Relaxed structures from a DFT study of interstitial C in SiO2 (P3221)

They can include metastable forms, forms that only their symmetry keeps from distorting, and reference structures, such as a clean host or a free molecule. Many lattices were held, and may come from another functional. Learned potentials proposed many of the starting structures, and made any amorphous part.

A supercell with the defect (1 C, 48 O and 24 Si atoms, charge -2), relaxed in r2SCAN:
73
Lattice="0 -8.5203 -5.416 0 8.5203 -5.416 9.8384 0 -5.416" pbc="T T T"
O 8.271 0.605 -13.712
O 6.323 -1.1 -13.301
O 8.773 3.142 -13.348
Si 9.717 4.255 -12.666
Si 9.709 -4.214 -12.62
Si 7.263 0.006 -12.604
O 8.868 -3.01 -11.988
O 6.322 1.149 -11.954
O 8.775 5.34 -11.957
O 8.191 -0.589 -11.435
O 3.124 -0.499 -11.354
O 5.638 3.616 -11.411
Si 3.739 -1.931 -10.874
Si 8.639 6.52 -10.866
Si 8.775 -1.943 -10.769
Si 6.211 2.259 -10.779
O 6.55 -3.602 -10.64
O 7.725 -6.248 -10.235
O 2.8 2.538 -10.196
O 7.668 2.553 -10.152
O 5.12 -1.639 -10.141
O 2.703 -2.561 -9.783
O 7.672 6.02 -9.67
O 0.377 1.771 -9.636
O 5.222 1.761 -9.606
O 7.96 -2.226 -9.426
Si 6.3 -2.507 -9.32
Si 1.29 -2.269 -9.088
Si 8.72 -6.56 -9.04
Si 8.647 2.027 -8.971
Si 3.77 2.073 -8.972
Si 6.206 6.296 -9.047
O 5.604 4.941 -8.467
O 0.785 -3.649 -8.418
O 8.099 0.663 -8.355
O 5.785 -3.662 -8.263
O 3.193 0.703 -8.348
O 6.245 -1.236 -8.016
O 3.864 -5.419 -7.9
O 1.399 -1.151 -7.926
O 3.809 3.199 -7.828
O 8.764 3.16 -7.822
Si 7.078 -0.089 -7.308
Si 4.78 -4.27 -7.214
Si 2.289 -0.007 -7.226
Si 4.748 4.385 -7.158
O 3.767 5.677 -6.795
O 1.335 -7.288 -6.615
O 3.794 -3.163 -6.55
O 6.173 1.065 -6.596
O 1.298 1.062 -6.534
O 8.08 -0.669 -6.133
O 3.23 -0.639 -6.084
O 0.825 3.589 -6.114
O 0.806 -4.822 -6.027
C 5.67 3.887 -5.757
Si 1.334 -6.215 -5.407
Si 3.794 -1.999 -5.429
Si 1.295 2.217 -5.399
Si 6.19 2.231 -5.416
O 0.468 -1.698 -4.847
O 5.261 -1.695 -4.841
O 2.763 2.39 -4.773
O 0.253 6.794 -4.788
O 2.841 -2.455 -4.201
O 5.268 1.524 -4.209
O 0.267 1.797 -4.225
Si 1.364 -2.212 -3.605
Si 3.833 1.952 -3.631
O 0.811 -3.596 -2.976
O 3.245 0.61 -2.926
O 1.353 -1.103 -2.425
Si 2.277 0.05 -1.774

A supercell with the defect (1 C, 48 O and 24 Si atoms, charge -2), relaxed in HSE06:
73
Lattice="0 -8.5203 -5.416 0 8.5203 -5.416 9.8384 0 -5.416" pbc="T T T"
O 8.28 0.619 -13.698
O 8.78 3.154 -13.358
O 6.33 -1.087 -13.318
Si 9.722 4.257 -12.667
Si 9.714 -4.218 -12.618
Si 7.27 0.004 -12.606
O 8.867 -3.035 -11.967
O 6.333 1.138 -11.945
O 8.786 5.333 -11.945
O 8.193 -0.612 -11.45
O 3.134 -0.511 -11.368
O 5.642 3.6 -11.419
Si 3.73 -1.943 -10.876
Si 8.63 6.516 -10.866
Si 8.769 -1.954 -10.765
Si 6.209 2.25 -10.779
O 6.539 -3.605 -10.622
O 7.713 -6.252 -10.222
O 2.791 2.541 -10.178
O 5.102 -1.655 -10.133
O 7.656 2.549 -10.139
O 2.679 -2.559 -9.797
O 7.659 6.017 -9.681
O 0.366 1.776 -9.646
O 5.21 1.754 -9.619
O 7.95 -2.223 -9.426
Si 6.294 -2.501 -9.316
Si 1.279 -2.258 -9.089
Si 8.718 -6.554 -9.039
Si 8.648 2.029 -8.972
Si 3.772 2.076 -8.968
Si 6.202 6.299 -9.049
O 5.609 4.952 -8.452
O 0.777 -3.631 -8.41
O 3.197 0.712 -8.339
O 8.112 0.668 -8.347
O 5.795 -3.64 -8.24
O 6.244 -1.214 -8.035
O 3.881 -5.409 -7.915
O 1.405 -1.139 -7.937
O 3.832 3.197 -7.827
O 8.775 3.162 -7.83
Si 7.082 -0.083 -7.314
Si 4.788 -4.271 -7.213
Si 2.297 -0.009 -7.227
Si 4.757 4.384 -7.15
O 3.764 5.661 -6.788
O 1.351 -7.296 -6.604
O 6.188 1.076 -6.601
O 3.798 -3.179 -6.539
O 1.313 1.053 -6.522
O 3.236 -0.657 -6.097
O 8.071 -0.683 -6.145
O 0.828 3.577 -6.128
O 0.819 -4.833 -6.041
C 5.681 3.895 -5.748
Si 1.336 -6.218 -5.405
Si 3.789 -2.01 -5.43
Si 1.294 2.215 -5.401
Si 6.189 2.234 -5.419
O 0.455 -1.702 -4.841
O 5.248 -1.702 -4.834
O 2.752 2.4 -4.765
O 0.233 6.803 -4.777
O 2.828 -2.456 -4.211
O 5.252 1.522 -4.232
O 0.258 1.801 -4.238
Si 1.359 -2.206 -3.606
Si 3.832 1.961 -3.637
O 0.812 -3.582 -2.966
O 3.251 0.627 -2.921
O 1.364 -1.09 -2.439
Si 2.289 0.053 -1.777

A supercell with the defect (1 C, 48 O and 24 Si atoms, charge -2), relaxed in PBEsol:
73
Lattice="0 -8.5203 -5.416 0 8.5203 -5.416 9.8384 0 -5.416" pbc="T T T"
O 8.271 0.577 -13.733
O 6.294 -1.109 -13.288
O 8.761 3.123 -13.331
Si 9.708 4.255 -12.666
Si 9.702 -4.217 -12.619
Si 7.251 0.004 -12.608
O 8.85 -2.999 -12.011
O 6.308 1.17 -11.979
O 8.748 5.346 -11.971
O 8.174 -0.576 -11.418
O 5.623 3.637 -11.382
O 3.122 -0.49 -11.346
Si 3.743 -1.934 -10.877
Si 8.637 6.524 -10.864
Si 8.764 -1.946 -10.767
Si 6.213 2.265 -10.779
O 6.577 -3.592 -10.63
O 7.75 -6.239 -10.258
O 2.823 2.559 -10.199
O 7.686 2.564 -10.168
O 5.133 -1.626 -10.148
O 2.719 -2.576 -9.77
O 7.686 6.012 -9.651
O 5.242 1.739 -9.592
O 0.401 1.758 -9.621
O 7.978 -2.219 -9.392
Si 6.306 -2.497 -9.304
Si 1.291 -2.279 -9.09
Si 8.728 -6.572 -9.043
Si 8.652 2.021 -8.973
Si 3.779 2.064 -8.965
Si 6.202 6.287 -9.049
O 5.596 4.918 -8.484
O 0.78 -3.675 -8.437
O 8.1 0.642 -8.374
O 3.185 0.678 -8.372
O 5.791 -3.677 -8.262
O 6.225 -1.245 -8.001
O 3.851 -5.432 -7.885
O 1.378 -1.168 -7.909
O 8.745 3.145 -7.802
O 3.812 3.171 -7.791
Si 7.071 -0.085 -7.308
Si 4.769 -4.269 -7.209
Si 2.276 -0.008 -7.228
Si 4.75 4.384 -7.147
O 3.75 5.68 -6.814
O 1.337 -7.27 -6.631
O 3.767 -3.15 -6.569
O 1.277 1.077 -6.552
O 6.162 1.087 -6.616
O 3.226 -0.615 -6.069
O 8.074 -0.649 -6.118
O 0.824 3.614 -6.096
O 0.805 -4.802 -6.009
C 5.689 3.922 -5.733
Si 1.346 -6.206 -5.404
Si 3.791 -1.992 -5.432
Si 1.301 2.226 -5.4
Si 6.198 2.247 -5.419
O 0.475 -1.696 -4.869
O 5.275 -1.689 -4.861
O 2.786 2.401 -4.796
O 0.267 6.8 -4.806
O 2.851 -2.46 -4.189
O 5.293 1.514 -4.204
O 0.288 1.792 -4.207
Si 1.358 -2.213 -3.61
Si 3.846 1.95 -3.637
O 0.806 -3.61 -2.99
O 3.25 0.591 -2.949
O 1.33 -1.103 -2.42
Si 2.277 0.051 -1.781

A supercell with the defect (1 C, 48 O and 24 Si atoms, charge -2), relaxed in RPBE:
73
Lattice="0 -8.5203 -5.416 0 8.5203 -5.416 9.8384 0 -5.416" pbc="T T T"
O 8.26 0.554 -13.753
O 6.279 -1.125 -13.266
O 8.742 3.109 -13.316
Si 9.697 4.252 -12.667
Si 9.694 -4.208 -12.623
Si 7.238 0.008 -12.608
O 8.854 -2.963 -12.037
O 6.287 1.184 -11.996
O 8.732 5.349 -11.976
O 8.174 -0.539 -11.403
O 5.623 3.661 -11.37
O 3.115 -0.474 -11.335
Si 3.755 -1.92 -10.875
Si 8.649 6.527 -10.857
Si 8.776 -1.92 -10.775
Si 6.214 2.277 -10.783
O 6.569 -3.597 -10.653
O 7.763 -6.233 -10.274
O 5.154 -1.593 -10.159
O 2.829 2.559 -10.224
O 7.7 2.57 -10.186
O 2.751 -2.582 -9.75
O 0.411 1.748 -9.607
O 5.252 1.742 -9.584
O 7.708 6.007 -9.631
O 7.991 -2.231 -9.403
Si 6.311 -2.506 -9.315
Si 1.309 -2.29 -9.085
Si 8.726 -6.581 -9.045
Si 8.654 2.026 -8.973
Si 3.774 2.06 -8.974
Si 6.211 6.272 -9.039
O 5.612 4.89 -8.482
O 0.797 -3.699 -8.444
O 8.105 0.638 -8.377
O 3.188 0.662 -8.387
O 5.794 -3.696 -8.275
O 6.229 -1.26 -7.982
O 3.835 -5.438 -7.871
O 1.375 -1.18 -7.892
O 3.773 3.173 -7.798
O 8.718 3.158 -7.799
Si 7.075 -0.088 -7.301
Si 4.763 -4.265 -7.211
Si 2.277 -0.007 -7.226
Si 4.736 4.372 -7.148
O 3.749 5.688 -6.813
O 1.306 -7.266 -6.643
O 3.753 -3.135 -6.588
O 1.269 1.084 -6.56
O 6.145 1.078 -6.617
O 3.239 -0.593 -6.055
O 8.092 -0.632 -6.101
O 0.829 3.632 -6.09
O 0.788 -4.789 -5.994
C 5.657 3.899 -5.729
Si 1.337 -6.204 -5.406
Si 3.795 -1.987 -5.431
Si 1.307 2.235 -5.4
Si 6.196 2.237 -5.414
O 0.491 -1.668 -4.876
O 5.289 -1.699 -4.86
O 2.803 2.41 -4.808
O 0.294 6.797 -4.814
O 2.857 -2.471 -4.185
O 5.305 1.5 -4.179
O 0.303 1.795 -4.193
Si 1.358 -2.218 -3.61
Si 3.846 1.943 -3.632
O 0.795 -3.627 -3.01
O 3.236 0.577 -2.958
O 1.311 -1.119 -2.403
Si 2.26 0.05 -1.778
